Computed properties of CaGa6 (P4/mmm)

CaGa6 was derived from SrGa6 (P4/mmm; itself a constructed crystal) by replacing Sr by Ca.

Structure relaxed by r2SCAN in our DFT code. Relaxed separately: the hybrid HSE06 (our DFT code), PBEsol (our DFT code) and the machine-learned potential PET-MAD-S 1.6.

Computing times, on virtual CPUs of a shared Intel Xeon server
Method | k-points | One run
r2SCAN (our DFT code) | 9×9×5 | 46 s on 1 CPU
r2SCAN (VASP) | 9×9×5 | not given
PBEsol (our DFT code) | 9×9×5 | 36 s on 1 CPU
r2SCAN+SOC (our DFT code) | 9×9×5 | 2.2 min on 1 CPU
HSEsol (our DFT code) | 7×7×4 | 63 s on 4 CPUs
HSE06 (our DFT code) | 7×7×4 | 52 s on 4 CPUs
PET-MAD-S 1.6 | n/a | under 1 s on 1 CPU
One run is the wall time to compute the 7-atom cell from scratch, at fixed geometry with those k-points, plus any analysis of its bands, orbitals and charges, which differs between methods.

A machine-learned potential finds that this structure, once disturbed, distorts and gains at least 11 meV per atom. HSE06 tends to make a metal's bands too wide and its moments too large, so a GGA is often nearer to measurement. The density of states is a broadened average over interpolated bands, and can be 20% or more from the value at the Fermi level itself.

Tetragonal, P4/mmm (No. 123), with a = 4.250 Å, c = 7.685 Å
Ga 2h (1/2, 1/2, 0.159), 4i (0, 1/2, 0.341)
Ca 1a (0, 0, 0)

At 0 K, PBEsol finds it unstable, with imaginary vibration at the zone centre (down to 40i cm⁻¹).

Formation energy (eV/atom): r2SCAN gives −0.287, HSE06 gives −0.267, PBEsol gives −0.269, PET-MAD-S 1.6 gives −0.296
Volume per atom (Å³): r2SCAN gives 19.83, HSE06 gives 20.31, PBEsol gives 19.50, PET-MAD-S 1.6 gives 19.91
Density of states at E_F (states/eV per atom): r2SCAN gives 0.28, HSE06 gives 0.26, PBEsol gives 0.30
Highest phonon at Γ (cm⁻¹): PBEsol gives 275, PET-MAD-S 1.6 gives 275

It has no band gap in r2SCAN. It has none in HSEsol or HSE06 either.